Relaxed surfaces of Nb2GaSi3 (C2)

Miller indices refer to the conventional cell with roughly a = 4.9 Å, b = 8.4 Å, c = 5.0 Å, beta = 119.0°. A slab's termination, or an adsorbate's site, needn't be the most stable one. Unless it was free, the lattice is the bulk crystal's, which may come from another functional.

A (130) slab with H added as an adsorbate (Ga4HNb8Si12), relaxed in RPBE with the first 12 atoms held:
25
Lattice="5.0444 0 0 -1.4521 7.7534 0 0 0 22.5711" pbc="T T F"
Ga 2.273 0.62 6.089
Si -0.299 5.674 6.219
Nb 3.662 3.141 6.284
Si 4.79 0.834 6.778
Si 1.113 3.616 6.849
Nb 2.218 6.09 6.863
Si 2.395 2.048 8.508
Nb -0.255 7.244 8.55
Ga 3.592 4.691 8.597
Nb -0.127 2.448 9.12
Si 1.07 5.005 9.078
Si 2.268 7.667 9.196
Nb 2.426 3.641 10.939
Ga 1.199 1.061 10.983
Si 3.598 6.17 10.959
Si 3.721 1.387 11.453
Nb 1.088 6.567 11.544
Si -0.101 4.066 11.614
Si 1.324 2.584 13.15
Nb 5.001 0.154 13.336
Ga 2.294 5.206 13.626
Si 2.463 0.38 13.846
Nb 3.831 2.865 13.804
Si -0.243 5.504 13.763
H -0.19 1.495 14.769

A (130) slab with H added as an adsorbate (Ga4HNb8Si12), relaxed in RPBE with the first 12 atoms held:
25
Lattice="5.0444 0 0 -1.4521 7.7534 0 0 0 22.5711" pbc="T T F"
Ga 2.273 0.62 6.089
Si -0.299 5.674 6.219
Nb 3.662 3.141 6.284
Si 4.79 0.834 6.778
Si 1.113 3.616 6.849
Nb 2.218 6.09 6.863
Si 2.395 2.048 8.508
Nb -0.255 7.244 8.55
Ga 3.592 4.691 8.597
Nb -0.127 2.448 9.12
Si 1.07 5.005 9.078
Si 2.268 7.667 9.196
Si 3.596 6.19 10.942
Ga 1.219 1.089 10.985
Nb 2.43 3.653 10.974
Si 3.745 1.41 11.417
Si -0.093 4.049 11.567
Nb 1.09 6.598 11.618
Nb -0.001 0.054 13.244
Si 1.219 2.581 13.289
Nb 3.742 2.94 13.696
Ga 2.255 5.222 13.654
Si -0.297 5.398 13.66
Si 2.535 0.539 13.806
H 1.294 0.076 14.807

A (130) slab with H added as an adsorbate (Ga4HNb8Si12), relaxed in RPBE with the first 12 atoms held:
25
Lattice="5.0444 0 0 -1.4521 7.7534 0 0 0 22.5711" pbc="T T F"
Si 2.493 0.385 6.242
Si -0.267 5.474 6.347
Nb 3.735 2.901 6.35
Ga 2.275 5.208 6.568
Si 1.22 2.493 6.818
Nb 5.012 0.037 6.853
Si -0.127 4.046 8.508
Si 3.72 1.385 8.626
Nb 1.07 6.581 8.584
Ga 1.197 1.07 9.107
Nb 2.395 3.624 9.154
Si 3.592 6.181 9.196
Si 2.259 7.645 10.925
Nb -0.145 2.42 11.042
Si 1.066 4.978 11.023
Ga 3.589 4.694 11.437
Si 2.393 2.026 11.545
Nb -0.259 7.227 11.617
Nb 2.19 6.073 13.239
Si 1.146 3.568 13.255
Si 4.79 0.783 13.402
Nb 3.684 3.114 13.757
Si -0.323 5.548 13.808
Ga 2.273 0.758 13.906
H 0.931 6.09 14.809

A (130) slab with H added as an adsorbate (Ga4HNb8Si12), relaxed in RPBE with the first 12 atoms held:
25
Lattice="5.0444 0 0 -1.4521 7.7534 0 0 0 22.5711" pbc="T T F"
Ga 2.273 0.62 6.089
Si -0.299 5.674 6.219
Nb 3.662 3.141 6.284
Si 4.79 0.834 6.778
Si 1.113 3.616 6.849
Nb 2.218 6.09 6.863
Si 2.395 2.048 8.508
Nb -0.255 7.244 8.55
Ga 3.592 4.691 8.597
Nb -0.127 2.448 9.12
Si 1.07 5.005 9.078
Si 2.268 7.667 9.196
Si 3.615 6.187 10.921
Ga 1.204 1.081 10.987
Nb 2.418 3.649 10.99
Si 3.716 1.39 11.44
Nb 1.1 6.577 11.538
Si -0.105 4.081 11.615
Nb -0.005 0.027 13.228
Si 1.218 2.422 13.284
Ga 2.356 5.274 13.59
Nb 3.743 2.943 13.726
Si -0.183 5.511 13.789
Si 2.538 0.387 13.869
H 2.512 3.866 14.81
